Relaxed surfaces of HfZrO2 (P-6)

Miller indices refer to the conventional cell with roughly a = 5.3 Å, c = 6.4 Å. A slab's termination, or an adsorbate's site, needn't be the most stable one. Unless it was free, the lattice is the bulk crystal's, which may come from another functional.

A (10-12) slab (12 Hf, 24 O and 12 Zr atoms), relaxed in r2SCAN with the first 20 atoms held:
48
Lattice="5.2487 0 0 0 11.0987 0 0 0 24.9562" pbc="T T F"
Hf 2.624 3.326 10.75
Hf 0 8.872 10.745
Zr 0 5.478 11.182
O 2.147 5.457 11.197
Hf 2.624 11.028 11.182
O 4.744 11.006 11.197
Zr 0 2.085 11.619
Zr 2.624 7.631 11.614
O 4.152 3.966 12.241
O 1.542 9.535 12.227
O 1.573 3.289 12.715
O 4.212 8.819 12.729
Hf 2.624 5.149 13.352
Hf 0 10.702 13.357
O 4.772 1.734 13.804
Zr 2.624 1.755 13.789
Hf 0 7.305 13.789
O 2.12 7.283 13.804
Zr 0 3.907 14.221
Zr 2.624 9.461 14.227
O 4.292 5.282 7.687
O 1.649 10.872 7.674
Hf 2.542 1.484 8.178
Hf 5.168 7.023 8.185
O 2.104 3.613 8.587
O 4.767 9.161 8.584
Zr 2.621 9.303 8.632
Hf 0.005 3.76 8.655
Zr 5.214 0.226 8.965
Zr 2.592 5.777 8.974
O 4.17 2.2 9.63
O 1.533 7.725 9.646
O 1.589 1.414 10.11
O 4.198 6.982 10.096
O 1.533 0.274 14.87
O 4.172 5.841 14.856
O 1.594 5.046 15.334
O 4.203 10.62 15.318
Hf 5.223 1.462 15.989
Hf 2.598 7.012 15.998
Hf 2.641 3.463 16.305
Zr 0.008 9.02 16.329
O 4.734 3.566 16.396
O 2.146 9.117 16.399
Zr 2.557 0.193 16.81
Zr 5.182 5.734 16.817
O 1.625 1.96 17.248
O 4.235 7.469 17.263

A (11-20) slab (12 Hf, 24 O and 12 Zr atoms), relaxed in r2SCAN with the first 24 atoms held:
48
Lattice="6.3668 0 0 0 9.0909 0 0 0 23.9692" pbc="T T F"
O 0 1.823 10.138
O 3.183 1.847 10.124
O 0 7.242 10.183
O 3.183 7.218 10.169
O 0 4.572 10.716
O 3.183 4.571 10.744
Hf 0 0 11.221
Zr 3.183 0 11.221
Zr 1.595 3.03 11.221
Zr 4.772 3.03 11.221
Hf 1.595 6.061 11.221
Hf 4.772 6.061 11.221
O 3.183 6.392 12.749
O 0 2.697 12.808
O 3.183 2.673 12.794
O 0 6.368 12.762
O 0 0.026 13.34
O 3.183 0.026 13.368
Hf 1.595 1.515 13.845
Hf 4.772 1.515 13.845
Hf 0 4.545 13.845
Zr 3.183 4.545 13.845
Zr 1.595 7.576 13.845
Zr 4.772 7.576 13.845
O 3.183 6.375 7.648
O 0 2.721 7.674
O 3.183 2.686 7.651
O 0 6.337 7.671
O 0 0.026 8.041
O 3.183 0.024 8.055
Hf 1.596 1.554 8.533
Hf 4.771 1.554 8.533
Zr 1.596 7.524 8.526
Zr 4.771 7.524 8.526
Hf 0 4.535 8.614
Zr 3.183 4.536 8.587
O 0 1.757 15.332
O 3.183 1.853 15.37
O 3.183 7.253 15.39
O 0 7.271 15.462
Zr 1.449 3.16 16.371
Zr 4.918 3.16 16.371
O 3.183 4.681 16.417
Hf 1.549 6.097 16.435
Hf 4.818 6.097 16.435
Zr 3.183 0.03 16.48
Hf 0 0.074 16.505
O 0 4.857 17.207

A (11-24) slab (24 Hf, 48 O and 24 Zr atoms), relaxed in r2SCAN with the first 36 atoms held:
96
Lattice="9.0909 0 0 0 12.2772 0 0 0 26.2087" pbc="T T F"
O 1.873 5.851 11.606
O 7.244 5.89 11.583
O 1.849 11.978 11.613
O 7.268 12.017 11.59
O 4.519 5.36 11.904
O 4.519 11.523 11.89
Zr 1.515 8.02 12.148
Hf 7.576 8.02 12.149
Zr 1.515 1.885 12.154
Hf 7.576 1.885 12.154
Zr 0 4.953 12.151
Hf 0 11.091 12.151
O 2.699 3.646 12.944
O 6.418 3.608 12.967
O 6.394 9.734 12.974
O 2.723 9.773 12.951
O 9.065 3.116 13.265
O 9.065 9.279 13.25
Zr 4.545 2.709 13.512
Hf 3.03 5.776 13.51
Zr 6.061 5.776 13.509
Hf 4.545 8.847 13.512
Hf 3.03 11.918 13.515
Zr 6.061 11.918 13.515
O 1.873 1.364 14.328
O 7.244 1.402 14.305
O 1.849 7.49 14.335
O 7.268 7.529 14.312
O 4.519 0.873 14.626
O 4.519 7.035 14.611
Zr 0 0.465 14.873
Zr 1.515 3.532 14.87
Hf 7.576 3.533 14.871
Hf 0 6.603 14.873
Zr 1.515 9.674 14.876
Hf 7.576 9.674 14.876
O 6.302 0.528 7.715
O 2.804 0.569 7.675
O 6.281 6.64 7.721
O 2.829 6.683 7.68
Hf 3.048 2.508 8.14
Zr 6.061 2.515 8.112
Hf 3.052 8.639 8.148
Zr 6.059 8.646 8.122
Hf 4.536 5.725 8.203
Zr 4.533 11.856 8.178
O 1.868 4.196 8.874
O 7.252 4.226 8.872
O 1.905 10.354 8.855
O 7.214 10.385 8.853
O 4.523 3.859 9.224
O 4.525 9.97 9.238
Zr 1.544 0.219 9.381
Hf 7.521 0.185 9.395
Hf 0.006 3.338 9.448
Hf 7.528 6.323 9.403
Zr 1.541 6.354 9.389
Zr 0.006 9.47 9.423
O 6.381 1.943 10.246
O 2.743 1.996 10.234
O 2.718 8.146 10.228
O 6.406 8.094 10.24
O 9.065 1.5 10.521
O 9.066 7.612 10.535
Hf 4.548 1.088 10.83
Zr 6.067 4.136 10.808
Hf 3.012 4.15 10.801
Zr 4.549 7.229 10.836
Hf 3.012 10.29 10.792
Zr 6.066 10.276 10.801
O 2.743 5.239 15.668
O 6.389 5.214 15.687
O 2.716 11.39 15.65
O 6.415 11.366 15.668
O 9.074 4.847 15.989
O 9.074 10.962 16
Hf 4.555 4.25 16.139
Zr 4.554 10.398 16.176
Hf 3.007 1.332 16.264
Zr 6.083 1.309 16.278
Hf 2.999 7.478 16.274
Zr 6.091 7.456 16.288
O 1.818 3.001 17.037
O 7.302 3.054 17.025
O 1.851 9.161 17.033
O 7.267 9.212 17.02
O 4.523 2.498 17.114
O 4.526 8.589 17.13
Hf 0.003 2.006 17.503
Zr 0.002 8.145 17.527
Zr 1.477 5.122 17.601
Hf 7.664 5.128 17.583
Zr 1.474 11.269 17.593
Hf 7.662 11.28 17.576
O 9.082 0.173 18.48
O 9.085 6.268 18.49

A (21-30) slab (18 Hf, 36 O and 18 Zr atoms), relaxed in r2SCAN with the first 30 atoms held:
72
Lattice="6.3668 0 0 0 13.8866 0 0 0 24.9763" pbc="T T F"
Hf 0 8.927 10.604
Zr 3.183 8.927 10.604
O 3.183 2.327 10.936
O 0 2.348 10.954
O 0 13.512 10.973
O 3.183 13.506 11
Zr 1.595 11.903 11.177
Zr 4.772 11.903 11.177
O 0 5.962 11.604
O 3.183 5.988 11.595
Hf 1.595 0.992 11.75
Hf 4.772 0.992 11.75
Hf 0 3.968 12.322
Zr 3.183 3.968 12.322
O 3.183 8.547 12.718
O 0 8.552 12.691
O 0 11.275 12.672
O 3.183 11.254 12.654
Zr 1.595 6.943 12.895
Zr 4.772 6.943 12.895
O 0 1.002 13.322
O 3.183 1.029 13.313
Hf 1.595 9.919 13.468
Hf 4.772 9.919 13.468
Hf 0 12.895 14.04
Zr 3.183 12.895 14.04
O 0 3.593 14.409
O 3.183 3.587 14.436
O 0 6.316 14.39
O 3.183 6.295 14.372
O 0 9.637 7.561
O 3.183 9.622 7.565
O 0 12.34 7.626
O 3.183 12.31 7.596
Zr 1.589 8.141 7.829
Zr 4.778 8.141 7.829
O 0 1.96 8.305
O 3.183 1.998 8.289
Hf 1.596 11.072 8.28
Hf 4.771 11.072 8.28
Hf 0 0.032 8.913
Zr 3.183 0.038 8.89
O 3.183 7.231 9.093
O 0 7.257 9.129
O 0 4.58 9.237
O 3.183 4.577 9.252
Zr 1.596 2.924 9.391
Zr 4.771 2.924 9.391
O 0 10.935 9.91
O 3.183 10.958 9.893
Hf 1.594 5.901 10.042
Hf 4.773 5.901 10.042
Zr 1.594 2.008 14.58
Zr 4.772 2.008 14.58
O 0 9.885 14.979
O 3.183 9.944 15.022
Hf 1.603 4.987 15.29
Hf 4.764 4.987 15.29
Hf 0 7.974 15.75
Zr 3.183 7.97 15.771
O 3.183 1.343 16.014
O 0 1.331 16.083
Zr 1.458 11.045 16.268
Zr 4.909 11.045 16.268
O 3.183 12.518 16.447
O 0 4.852 16.714
O 3.183 4.854 16.718
Hf 1.542 13.881 16.831
Hf 4.825 13.881 16.831
Zr 3.183 2.913 17.383
Hf 0 2.992 17.371
O 0 12.512 17.44
